Relaxed structures from a DFT study of the reaction Cl* + H* → HCl(g) (recombinative desorption) at neighbouring atoms of two dimers in one row (Si-Cl and Si-H) on otherwise clean Si(001)-2×1, strained by −1.5% in its plane

They can include metastable forms and reference structures, such as a clean host or a free molecule. Learned potentials proposed many of the starting structures, and made any amorphous part.

A slab (ClH33Si112), relaxed in r2SCAN+rVV10 with the first 64 atoms held:
146
Lattice="15.1441 0 0 0 15.1441 0 0 0 22.5" pbc="T T F"
H 1.893 0.771 6
H 5.679 0.771 6
H 9.465 0.771 6
H 13.251 0.771 6
H 1.893 3.015 6
H 5.679 3.015 6
H 9.465 3.015 6
H 13.251 3.015 6
H 1.893 4.557 6
H 5.679 4.557 6
H 9.465 4.557 6
H 13.251 4.557 6
H 1.893 6.801 6
H 5.679 6.801 6
H 9.465 6.801 6
H 13.251 6.801 6
H 1.893 8.343 6
H 5.679 8.343 6
H 9.465 8.343 6
H 13.251 8.343 6
H 1.893 10.587 6
H 5.679 10.587 6
H 9.465 10.587 6
H 13.251 10.587 6
H 1.893 12.129 6
H 5.679 12.129 6
H 9.465 12.129 6
H 13.251 12.129 6
H 1.893 14.373 6
H 5.679 14.373 6
H 9.465 14.373 6
H 13.251 14.373 6
Si 1.893 1.893 6.98
Si 5.679 1.893 6.98
Si 9.465 1.893 6.98
Si 13.251 1.893 6.98
Si 1.893 5.679 6.98
Si 5.679 5.679 6.98
Si 9.465 5.679 6.98
Si 13.251 5.679 6.98
Si 1.893 9.465 6.98
Si 5.679 9.465 6.98
Si 9.465 9.465 6.98
Si 13.251 9.465 6.98
Si 1.893 13.251 6.98
Si 5.679 13.251 6.98
Si 9.465 13.251 6.98
Si 13.251 13.251 6.98
Si 0 1.893 8.354
Si 3.786 1.893 8.354
Si 7.572 1.893 8.354
Si 11.358 1.893 8.354
Si 0 5.679 8.354
Si 3.786 5.679 8.354
Si 7.572 5.679 8.354
Si 11.358 5.679 8.354
Si 0 9.465 8.354
Si 3.786 9.465 8.354
Si 7.572 9.465 8.354
Si 11.358 9.465 8.354
Si 0 13.251 8.354
Si 3.786 13.251 8.354
Si 7.572 13.251 8.354
Si 11.358 13.251 8.354
Si 3.806 0.001 9.724
Si 7.508 -0.001 9.725
Si 11.372 0.001 9.724
Si 15.091 0.003 9.715
Si 3.842 3.783 9.722
Si 7.551 3.783 9.724
Si 11.413 3.786 9.731
Si 15.117 3.786 9.731
Si 3.811 7.57 9.724
Si 7.539 7.583 9.744
Si 11.391 7.577 9.727
Si 15.094 7.569 9.72
Si 3.841 11.359 9.721
Si 7.543 11.356 9.722
Si 11.404 11.355 9.729
Si 15.121 11.355 9.725
Si 1.869 0.001 10.999
Si 9.436 0.015 11.005
Si 1.916 3.787 11.002
Si 9.481 3.802 11.01
Si 1.874 7.567 11.002
Si 9.478 7.607 11.038
Si 1.915 11.356 11.001
Si 9.473 11.352 11.01
Si 5.649 0 11.195
Si 13.233 0.015 11.17
Si 5.7 3.777 11.183
Si 13.269 3.791 11.206
Si 5.66 7.565 11.186
Si 13.245 7.551 11.186
Si 13.268 11.341 11.19
Si 5.694 11.357 11.188
Si 1.89 1.892 12.345
Si 9.511 5.697 12.34
Si 1.897 9.462 12.344
Si 1.892 13.252 12.342
Si 9.402 13.252 12.327
Si 9.454 1.904 12.363
Si 1.894 5.676 12.354
Si 9.467 9.509 12.422
Si 5.677 1.893 12.617
Si 13.249 1.886 12.615
Si 5.671 5.666 12.596
Si 13.229 5.677 12.635
Si 13.275 9.441 12.602
Si 5.659 9.456 12.598
Si 5.668 13.251 12.608
Si 13.297 13.259 12.561
Si 7.68 5.709 13.828
Si 11.297 13.25 13.792
Si 0.096 1.778 13.889
Si 7.659 1.775 13.914
Si 3.685 2.005 13.89
Si 11.26 1.99 13.902
Si 3.694 5.559 13.893
Si 11.23 5.66 13.906
Si 0.09 5.789 13.889
Si 0.108 9.334 13.891
Si 11.331 9.274 13.933
Si 7.634 9.422 13.875
Si 3.685 9.573 13.888
Si 3.683 13.137 13.886
Si 7.654 13.318 13.88
Si 0.104 13.367 13.89
Si 2.793 -0.001 14.628
Si 10.287 0.018 14.633
Si 0.985 3.786 14.629
Si 8.616 3.75 14.643
Si 2.806 7.564 14.634
Si 0.981 11.349 14.623
Si 10.512 11.279 14.672
Si 8.374 7.556 15.096
Si 8.17 11.36 15.058
Si 10.823 3.806 15.349
Si 10.773 7.486 15.331
Si 0.578 0.001 15.394
Si 3.2 3.782 15.391
Si 0.59 7.56 15.395
Si 3.194 11.356 15.382
Si 8.085 15.108 15.386
H 7.838 11.377 16.51
Cl 7.412 7.529 16.949

A slab (ClH33Si112), relaxed in r2SCAN+rVV10 with the first 64 atoms held:
146
Lattice="15.1441 0 0 0 15.1441 0 0 0 22.5" pbc="T T F"
H 1.893 0.771 6
H 5.679 0.771 6
H 9.465 0.771 6
H 13.251 0.771 6
H 1.893 3.015 6
H 5.679 3.015 6
H 9.465 3.015 6
H 13.251 3.015 6
H 1.893 4.557 6
H 5.679 4.557 6
H 9.465 4.557 6
H 13.251 4.557 6
H 1.893 6.801 6
H 5.679 6.801 6
H 9.465 6.801 6
H 13.251 6.801 6
H 1.893 8.343 6
H 5.679 8.343 6
H 9.465 8.343 6
H 13.251 8.343 6
H 1.893 10.587 6
H 5.679 10.587 6
H 9.465 10.587 6
H 13.251 10.587 6
H 1.893 12.129 6
H 5.679 12.129 6
H 9.465 12.129 6
H 13.251 12.129 6
H 1.893 14.373 6
H 5.679 14.373 6
H 9.465 14.373 6
H 13.251 14.373 6
Si 1.893 1.893 6.98
Si 5.679 1.893 6.98
Si 9.465 1.893 6.98
Si 13.251 1.893 6.98
Si 1.893 5.679 6.98
Si 5.679 5.679 6.98
Si 9.465 5.679 6.98
Si 13.251 5.679 6.98
Si 1.893 9.465 6.98
Si 5.679 9.465 6.98
Si 9.465 9.465 6.98
Si 13.251 9.465 6.98
Si 1.893 13.251 6.98
Si 5.679 13.251 6.98
Si 9.465 13.251 6.98
Si 13.251 13.251 6.98
Si 0 1.893 8.354
Si 3.786 1.893 8.354
Si 7.572 1.893 8.354
Si 11.358 1.893 8.354
Si 0 5.679 8.354
Si 3.786 5.679 8.354
Si 7.572 5.679 8.354
Si 11.358 5.679 8.354
Si 0 9.465 8.354
Si 3.786 9.465 8.354
Si 7.572 9.465 8.354
Si 11.358 9.465 8.354
Si 0 13.251 8.354
Si 3.786 13.251 8.354
Si 7.572 13.251 8.354
Si 11.358 13.251 8.354
Si 3.84 0.003 9.718
Si 7.548 -0.001 9.723
Si 11.414 -0.001 9.727
Si 15.126 0.002 9.72
Si 3.805 3.787 9.729
Si 7.51 3.787 9.729
Si 11.37 3.784 9.729
Si 15.079 3.786 9.726
Si 3.851 7.57 9.721
Si 7.565 7.578 9.74
Si 11.418 7.575 9.732
Si 15.133 7.57 9.724
Si 3.804 11.358 9.721
Si 7.514 11.356 9.725
Si 11.382 11.357 9.721
Si 15.085 11.357 9.722
Si 1.915 0.002 10.999
Si 9.482 0.005 11.006
Si 1.864 3.788 11.002
Si 9.435 3.795 11.013
Si 1.926 7.567 11.003
Si 9.504 7.581 11.038
Si 9.449 11.339 10.998
Si 1.869 11.355 10.999
Si 5.694 0.016 11.179
Si 13.281 0.009 11.184
Si 5.651 3.796 11.2
Si 13.22 3.785 11.192
Si 5.702 7.56 11.189
Si 13.287 7.558 11.186
Si 5.651 11.351 11.187
Si 13.227 11.352 11.187
Si 1.887 1.893 12.346
Si 1.897 9.463 12.344
Si 9.468 13.233 12.324
Si 1.888 13.251 12.339
Si 9.456 1.891 12.358
Si 1.896 5.677 12.355
Si 9.449 5.679 12.365
Si 9.466 9.491 12.396
Si 5.673 1.898 12.613
Si 13.246 1.894 12.614
Si 5.695 5.682 12.633
Si 13.244 5.672 12.615
Si 5.659 9.455 12.599
Si 13.271 9.451 12.596
Si 5.638 13.263 12.577
Si 13.271 13.256 12.587
Si 7.633 13.238 13.82
Si 11.28 13.37 13.846
Si 3.682 1.786 13.887
Si 11.255 1.789 13.892
Si 0.092 2.007 13.891
Si 7.651 2.038 13.909
Si 0.091 5.562 13.89
Si 7.695 5.631 13.897
Si 3.697 5.795 13.897
Si 11.255 5.78 13.892
Si 3.686 9.346 13.895
Si 11.316 9.287 13.911
Si 7.644 9.431 13.863
Si 0.104 9.57 13.882
Si 0.099 13.138 13.885
Si 3.675 13.37 13.888
Si 0.986 0.002 14.627
Si 8.579 0.052 14.625
Si 2.796 3.794 14.632
Si 10.344 3.79 14.632
Si 0.988 7.563 14.629
Si 10.577 11.324 14.627
Si 2.794 11.356 14.622
Si 8.328 7.553 15.089
Si 8.243 11.35 15.059
Si 3.2 0.006 15.39
Si 0.579 3.785 15.392
Si 8.132 3.823 15.38
Si 10.745 7.538 15.389
Si 3.199 7.57 15.397
Si 0.579 11.354 15.382
Si 10.79 15.132 15.373
H 7.885 11.398 16.503
Cl 7.389 7.6 16.953

A slab (ClH33Si112), relaxed in r2SCAN+rVV10 with the first 64 atoms held:
146
Lattice="15.1441 0 0 0 15.1441 0 0 0 25" pbc="T T F"
H 1.893 0.771 6
H 5.679 0.771 6
H 9.465 0.771 6
H 13.251 0.771 6
H 1.893 3.015 6
H 5.679 3.015 6
H 9.465 3.015 6
H 13.251 3.015 6
H 1.893 4.557 6
H 5.679 4.557 6
H 9.465 4.557 6
H 13.251 4.557 6
H 1.893 6.801 6
H 5.679 6.801 6
H 9.465 6.801 6
H 13.251 6.801 6
H 1.893 8.343 6
H 5.679 8.343 6
H 9.465 8.343 6
H 13.251 8.343 6
H 1.893 10.587 6
H 5.679 10.587 6
H 9.465 10.587 6
H 13.251 10.587 6
H 1.893 12.129 6
H 5.679 12.129 6
H 9.465 12.129 6
H 13.251 12.129 6
H 1.893 14.373 6
H 5.679 14.373 6
H 9.465 14.373 6
H 13.251 14.373 6
Si 1.893 1.893 6.98
Si 5.679 1.893 6.98
Si 9.465 1.893 6.98
Si 13.251 1.893 6.98
Si 1.893 5.679 6.98
Si 5.679 5.679 6.98
Si 9.465 5.679 6.98
Si 13.251 5.679 6.98
Si 1.893 9.465 6.98
Si 5.679 9.465 6.98
Si 9.465 9.465 6.98
Si 13.251 9.465 6.98
Si 1.893 13.251 6.98
Si 5.679 13.251 6.98
Si 9.465 13.251 6.98
Si 13.251 13.251 6.98
Si 0 1.893 8.354
Si 3.786 1.893 8.354
Si 7.572 1.893 8.354
Si 11.358 1.893 8.354
Si 0 5.679 8.354
Si 3.786 5.679 8.354
Si 7.572 5.679 8.354
Si 11.358 5.679 8.354
Si 0 9.465 8.354
Si 3.786 9.465 8.354
Si 7.572 9.465 8.354
Si 11.358 9.465 8.354
Si 0 13.251 8.354
Si 3.786 13.251 8.354
Si 7.572 13.251 8.354
Si 11.358 13.251 8.354
Si 3.808 0 9.73
Si 7.512 0 9.73
Si 11.37 0.002 9.73
Si 15.08 0.002 9.725
Si 3.838 3.782 9.716
Si 7.547 3.786 9.72
Si 11.414 3.786 9.726
Si 15.126 3.784 9.72
Si 3.804 7.573 9.722
Si 7.514 7.575 9.724
Si 11.381 7.574 9.722
Si 15.084 7.574 9.723
Si 7.568 11.349 9.743
Si 3.85 11.361 9.72
Si 11.415 11.353 9.735
Si 15.133 11.361 9.723
Si 1.915 3.784 10.999
Si 9.48 3.767 11.001
Si 1.868 7.573 11
Si 9.447 7.585 11
Si 1.925 11.363 11.001
Si 1.865 15.142 11.001
Si 9.437 15.124 11.016
Si 9.505 11.33 11.05
Si 13.22 0.007 11.192
Si 5.693 3.77 11.174
Si 13.281 3.781 11.183
Si 5.652 7.582 11.185
Si 13.227 7.583 11.189
Si 5.701 11.374 11.186
Si 13.288 11.377 11.184
Si 5.654 15.135 11.201
Si 1.889 1.892 12.344
Si 1.89 5.678 12.342
Si 9.473 5.683 12.312
Si 1.898 9.467 12.341
Si 9.458 1.885 12.363
Si 9.468 9.412 12.425
Si 9.446 13.238 12.365
Si 1.895 13.253 12.353
Si 5.674 1.892 12.613
Si 13.245 1.899 12.617
Si 5.635 5.667 12.568
Si 13.273 5.678 12.586
Si 5.659 9.48 12.595
Si 13.276 9.488 12.597
Si 5.7 13.25 12.633
Si 13.245 13.264 12.612
Si 11.277 5.584 13.832
Si 7.631 5.685 13.802
Si 0.094 1.784 13.888
Si 7.651 1.757 13.912
Si 3.684 2.005 13.886
Si 11.257 2.027 13.901
Si 3.679 5.563 13.889
Si 0.099 5.794 13.887
Si 0.109 9.362 13.881
Si 7.63 9.523 13.877
Si 3.686 9.588 13.889
Si 11.335 9.677 13.928
Si 3.697 13.14 13.891
Si 11.253 13.18 13.881
Si 7.698 13.288 13.903
Si 0.091 13.371 13.891
Si 10.347 0.025 14.631
Si 8.585 3.742 14.631
Si 0.992 3.788 14.625
Si 2.801 7.578 14.623
Si 10.588 7.638 14.615
Si 0.99 11.37 14.63
Si 2.797 15.141 14.629
Si 8.249 7.586 15.013
Si 8.312 11.383 15.132
Si 0.581 0.005 15.388
Si 3.206 3.784 15.391
Si 10.795 3.831 15.379
Si 0.585 7.579 15.381
Si 3.203 11.365 15.391
Si 10.738 11.424 15.38
Si 8.136 15.11 15.369
H 7.661 11.36 16.474
Cl 7.731 7.489 17.016

A slab (ClH35Si112), relaxed in r2SCAN+rVV10 with the first 64 atoms held:
148
Lattice="15.1441 0 0 0 15.1441 0 0 0 25" pbc="T T F"
H 1.893 0.771 6
H 5.679 0.771 6
H 9.465 0.771 6
H 13.251 0.771 6
H 1.893 3.015 6
H 5.679 3.015 6
H 9.465 3.015 6
H 13.251 3.015 6
H 1.893 4.557 6
H 5.679 4.557 6
H 9.465 4.557 6
H 13.251 4.557 6
H 1.893 6.801 6
H 5.679 6.801 6
H 9.465 6.801 6
H 13.251 6.801 6
H 1.893 8.343 6
H 5.679 8.343 6
H 9.465 8.343 6
H 13.251 8.343 6
H 1.893 10.587 6
H 5.679 10.587 6
H 9.465 10.587 6
H 13.251 10.587 6
H 1.893 12.129 6
H 5.679 12.129 6
H 9.465 12.129 6
H 13.251 12.129 6
H 1.893 14.373 6
H 5.679 14.373 6
H 9.465 14.373 6
H 13.251 14.373 6
Si 1.893 1.893 6.98
Si 5.679 1.893 6.98
Si 9.465 1.893 6.98
Si 13.251 1.893 6.98
Si 1.893 5.679 6.98
Si 5.679 5.679 6.98
Si 9.465 5.679 6.98
Si 13.251 5.679 6.98
Si 1.893 9.465 6.98
Si 5.679 9.465 6.98
Si 9.465 9.465 6.98
Si 13.251 9.465 6.98
Si 1.893 13.251 6.98
Si 5.679 13.251 6.98
Si 9.465 13.251 6.98
Si 13.251 13.251 6.98
Si 0 1.893 8.354
Si 3.786 1.893 8.354
Si 7.572 1.893 8.354
Si 11.358 1.893 8.354
Si 0 5.679 8.354
Si 3.786 5.679 8.354
Si 7.572 5.679 8.354
Si 11.358 5.679 8.354
Si 0 9.465 8.354
Si 3.786 9.465 8.354
Si 7.572 9.465 8.354
Si 11.358 9.465 8.354
Si 0 13.251 8.354
Si 3.786 13.251 8.354
Si 7.572 13.251 8.354
Si 11.358 13.251 8.354
Si 3.809 0 9.728
Si 7.515 0 9.731
Si 11.371 0.002 9.729
Si 15.085 0.002 9.722
Si 3.843 3.783 9.721
Si 7.558 3.785 9.728
Si 11.415 3.786 9.731
Si 15.122 3.786 9.728
Si 3.806 7.572 9.724
Si 7.521 7.574 9.726
Si 11.386 7.573 9.721
Si 15.087 7.571 9.723
Si 3.843 11.36 9.721
Si 7.546 11.357 9.722
Si 11.41 11.356 9.727
Si 15.123 11.359 9.725
Si 1.868 0.001 11
Si 1.917 3.787 11.002
Si 9.489 3.789 11.019
Si 1.869 7.571 11.003
Si 9.454 7.584 11
Si 9.478 11.347 11.003
Si 1.917 11.36 11.002
Si 9.44 15.141 11.021
Si 13.226 0.01 11.185
Si 5.702 3.773 11.182
Si 13.275 3.789 11.2
Si 5.657 7.573 11.186
Si 13.233 7.567 11.19
Si 5.697 11.365 11.187
Si 13.273 11.357 11.189
Si 5.655 15.14 11.201
Si 1.891 1.893 12.345
Si 1.895 5.679 12.349
Si 9.506 5.697 12.338
Si 1.894 9.467 12.345
Si 9.429 13.235 12.342
Si 1.893 13.254 12.347
Si 9.465 1.894 12.375
Si 9.47 9.463 12.351
Si 5.679 1.892 12.62
Si 13.25 1.894 12.621
Si 5.659 5.668 12.586
Si 13.246 5.68 12.622
Si 5.667 9.468 12.597
Si 13.26 9.464 12.603
Si 5.686 13.249 12.622
Si 13.265 13.26 12.593
Si 7.665 5.692 13.819
Si 7.667 9.47 13.844
Si 11.26 13.225 13.835
Si 0.099 1.78 13.892
Si 7.66 1.77 13.921
Si 3.686 2.004 13.89
Si 11.269 2.015 13.921
Si 3.69 5.561 13.893
Si 11.25 5.623 13.893
Si 0.097 5.791 13.889
Si 0.099 9.35 13.886
Si 11.262 9.47 13.858
Si 3.689 9.579 13.887
Si 3.69 13.137 13.888
Si 7.684 13.301 13.892
Si 0.097 13.368 13.89
Si 10.32 0.038 14.646
Si 8.616 3.744 14.645
Si 0.989 3.787 14.633
Si 2.808 7.571 14.63
Si 0.985 11.358 14.625
Si 2.796 15.14 14.63
Si 8.299 7.571 15.064
Si 10.699 7.56 15.092
Si 8.235 11.366 15.099
Si 10.634 11.357 15.105
Si 0.581 0.001 15.393
Si 3.204 3.782 15.392
Si 10.82 3.82 15.384
Si 0.591 7.571 15.385
Si 3.199 11.358 15.386
Si 8.113 15.108 15.377
H 11.196 7.579 16.497
H 7.693 11.342 16.487
H 11.212 11.382 16.48
Cl 7.468 7.549 16.971

A slab (ClH33Si112), relaxed in r2SCAN+rVV10 with the first 64 atoms held:
146
Lattice="15.1441 0 0 0 15.1441 0 0 0 25" pbc="T T F"
H 1.893 0.771 6
H 5.679 0.771 6
H 9.465 0.771 6
H 13.251 0.771 6
H 1.893 3.015 6
H 5.679 3.015 6
H 9.465 3.015 6
H 13.251 3.015 6
H 1.893 4.557 6
H 5.679 4.557 6
H 9.465 4.557 6
H 13.251 4.557 6
H 1.893 6.801 6
H 5.679 6.801 6
H 9.465 6.801 6
H 13.251 6.801 6
H 1.893 8.343 6
H 5.679 8.343 6
H 9.465 8.343 6
H 13.251 8.343 6
H 1.893 10.587 6
H 5.679 10.587 6
H 9.465 10.587 6
H 13.251 10.587 6
H 1.893 12.129 6
H 5.679 12.129 6
H 9.465 12.129 6
H 13.251 12.129 6
H 1.893 14.373 6
H 5.679 14.373 6
H 9.465 14.373 6
H 13.251 14.373 6
Si 1.893 1.893 6.98
Si 5.679 1.893 6.98
Si 9.465 1.893 6.98
Si 13.251 1.893 6.98
Si 1.893 5.679 6.98
Si 5.679 5.679 6.98
Si 9.465 5.679 6.98
Si 13.251 5.679 6.98
Si 1.893 9.465 6.98
Si 5.679 9.465 6.98
Si 9.465 9.465 6.98
Si 13.251 9.465 6.98
Si 1.893 13.251 6.98
Si 5.679 13.251 6.98
Si 9.465 13.251 6.98
Si 13.251 13.251 6.98
Si 0 1.893 8.354
Si 3.786 1.893 8.354
Si 7.572 1.893 8.354
Si 11.358 1.893 8.354
Si 0 5.679 8.354
Si 3.786 5.679 8.354
Si 7.572 5.679 8.354
Si 11.358 5.679 8.354
Si 0 9.465 8.354
Si 3.786 9.465 8.354
Si 7.572 9.465 8.354
Si 11.358 9.465 8.354
Si 0 13.251 8.354
Si 3.786 13.251 8.354
Si 7.572 13.251 8.354
Si 11.358 13.251 8.354
Si 3.807 0 9.727
Si 7.512 0 9.728
Si 11.37 0.001 9.728
Si 15.085 0.002 9.721
Si 3.841 3.783 9.72
Si 7.553 3.785 9.724
Si 11.413 3.786 9.731
Si 15.121 3.785 9.727
Si 3.807 7.572 9.723
Si 7.526 7.575 9.731
Si 11.385 7.574 9.723
Si 15.088 7.571 9.722
Si 3.844 11.36 9.721
Si 7.552 11.357 9.727
Si 11.409 11.356 9.729
Si 15.126 11.358 9.724
Si 1.867 0 11
Si 9.436 -0.001 11.016
Si 1.916 3.786 11.001
Si 9.483 3.792 11.015
Si 1.871 7.571 11.001
Si 9.46 7.589 11.013
Si 1.919 11.36 11.001
Si 9.483 11.352 11.017
Si 13.226 0.01 11.183
Si 5.698 3.773 11.179
Si 13.275 3.786 11.197
Si 5.657 7.572 11.186
Si 13.234 7.565 11.189
Si 5.698 11.365 11.186
Si 13.275 11.358 11.187
Si 5.653 15.14 11.198
Si 1.891 1.893 12.346
Si 1.894 5.678 12.347
Si 9.501 5.697 12.343
Si 1.897 9.465 12.345
Si 9.427 13.244 12.35
Si 1.895 13.253 12.347
Si 9.458 1.897 12.364
Si 9.468 9.468 12.375
Si 5.677 1.892 12.616
Si 13.249 1.891 12.618
Si 5.656 5.665 12.584
Si 13.251 5.676 12.617
Si 5.664 9.467 12.596
Si 13.274 9.463 12.598
Si 5.685 13.251 12.62
Si 13.273 13.26 12.59
Si 7.658 5.689 13.82
Si 11.275 13.228 13.838
Si 0.098 1.778 13.892
Si 7.657 1.768 13.916
Si 3.686 2.005 13.889
Si 11.26 2.006 13.905
Si 3.688 5.56 13.891
Si 11.258 5.598 13.887
Si 0.098 5.79 13.888
Si 0.106 9.347 13.888
Si 7.654 9.47 13.854
Si 11.291 9.468 13.869
Si 3.689 9.58 13.888
Si 3.692 13.137 13.888
Si 7.677 13.309 13.893
Si 0.101 13.368 13.891
Si 10.313 0.03 14.639
Si 8.611 3.741 14.641
Si 0.99 3.785 14.629
Si 2.806 7.571 14.629
Si 0.988 11.357 14.627
Si 2.802 15.141 14.631
Si 10.679 7.546 15.024
Si 8.293 7.567 15.061
Si 8.22 11.372 15.097
Si 10.614 11.361 15.053
Si 0.587 0.001 15.393
Si 3.205 3.782 15.393
Si 10.817 3.801 15.38
Si 0.591 7.568 15.388
Si 3.201 11.359 15.387
Si 8.107 15.112 15.382
H 7.695 11.355 16.491
Cl 7.482 7.539 16.975

A slab (ClH33Si112), relaxed in r2SCAN+rVV10 with the first 64 atoms held:
146
Lattice="15.1441 0 0 0 15.1441 0 0 0 22.5" pbc="T T F"
H 1.893 0.771 6
H 5.679 0.771 6
H 9.465 0.771 6
H 13.251 0.771 6
H 1.893 3.015 6
H 5.679 3.015 6
H 9.465 3.015 6
H 13.251 3.015 6
H 1.893 4.557 6
H 5.679 4.557 6
H 9.465 4.557 6
H 13.251 4.557 6
H 1.893 6.801 6
H 5.679 6.801 6
H 9.465 6.801 6
H 13.251 6.801 6
H 1.893 8.343 6
H 5.679 8.343 6
H 9.465 8.343 6
H 13.251 8.343 6
H 1.893 10.587 6
H 5.679 10.587 6
H 9.465 10.587 6
H 13.251 10.587 6
H 1.893 12.129 6
H 5.679 12.129 6
H 9.465 12.129 6
H 13.251 12.129 6
H 1.893 14.373 6
H 5.679 14.373 6
H 9.465 14.373 6
H 13.251 14.373 6
Si 1.893 1.893 6.98
Si 5.679 1.893 6.98
Si 9.465 1.893 6.98
Si 13.251 1.893 6.98
Si 1.893 5.679 6.98
Si 5.679 5.679 6.98
Si 9.465 5.679 6.98
Si 13.251 5.679 6.98
Si 1.893 9.465 6.98
Si 5.679 9.465 6.98
Si 9.465 9.465 6.98
Si 13.251 9.465 6.98
Si 1.893 13.251 6.98
Si 5.679 13.251 6.98
Si 9.465 13.251 6.98
Si 13.251 13.251 6.98
Si 0 1.893 8.354
Si 3.786 1.893 8.354
Si 7.572 1.893 8.354
Si 11.358 1.893 8.354
Si 0 5.679 8.354
Si 3.786 5.679 8.354
Si 7.572 5.679 8.354
Si 11.358 5.679 8.354
Si 0 9.465 8.354
Si 3.786 9.465 8.354
Si 7.572 9.465 8.354
Si 11.358 9.465 8.354
Si 0 13.251 8.354
Si 3.786 13.251 8.354
Si 7.572 13.251 8.354
Si 11.358 13.251 8.354
Si 3.808 0 9.73
Si 7.512 0 9.73
Si 11.37 0.002 9.73
Si 15.08 0.002 9.725
Si 3.838 3.782 9.716
Si 7.547 3.786 9.72
Si 11.414 3.786 9.726
Si 15.126 3.784 9.72
Si 3.804 7.573 9.722
Si 7.514 7.575 9.724
Si 11.381 7.574 9.722
Si 15.084 7.574 9.723
Si 7.568 11.349 9.743
Si 3.85 11.361 9.72
Si 11.415 11.353 9.735
Si 15.133 11.361 9.723
Si 1.915 3.784 10.999
Si 9.48 3.767 11.001
Si 1.868 7.573 11
Si 9.447 7.585 11
Si 1.925 11.363 11.001
Si 1.865 15.142 11.001
Si 9.437 15.124 11.016
Si 9.505 11.33 11.05
Si 13.22 0.007 11.192
Si 5.693 3.77 11.174
Si 13.281 3.781 11.183
Si 5.652 7.582 11.185
Si 13.227 7.583 11.189
Si 5.701 11.374 11.186
Si 13.288 11.377 11.184
Si 5.654 15.135 11.201
Si 1.889 1.892 12.344
Si 1.89 5.678 12.342
Si 9.473 5.683 12.312
Si 1.898 9.467 12.341
Si 9.458 1.885 12.363
Si 9.468 9.412 12.425
Si 9.445 13.238 12.365
Si 1.895 13.253 12.353
Si 5.674 1.892 12.613
Si 13.245 1.899 12.617
Si 5.635 5.667 12.568
Si 13.273 5.678 12.586
Si 5.659 9.48 12.595
Si 13.276 9.488 12.597
Si 5.7 13.25 12.633
Si 13.245 13.264 12.612
Si 11.277 5.584 13.832
Si 7.631 5.685 13.802
Si 0.094 1.784 13.888
Si 7.651 1.757 13.912
Si 3.684 2.005 13.886
Si 11.257 2.027 13.901
Si 3.679 5.563 13.889
Si 0.099 5.794 13.887
Si 0.109 9.362 13.881
Si 7.63 9.523 13.877
Si 3.686 9.588 13.889
Si 11.335 9.677 13.928
Si 3.697 13.14 13.891
Si 11.253 13.18 13.881
Si 7.698 13.288 13.903
Si 0.091 13.371 13.891
Si 10.347 0.025 14.631
Si 8.585 3.742 14.631
Si 0.992 3.788 14.625
Si 2.801 7.578 14.623
Si 10.588 7.638 14.614
Si 0.99 11.37 14.63
Si 2.797 15.141 14.629
Si 8.249 7.586 15.013
Si 8.312 11.383 15.132
Si 0.581 0.005 15.388
Si 3.206 3.784 15.391
Si 10.795 3.831 15.379
Si 0.585 7.579 15.381
Si 3.203 11.365 15.391
Si 10.738 11.424 15.38
Si 8.136 15.11 15.369
H 7.661 11.36 16.474
Cl 7.731 7.489 17.016
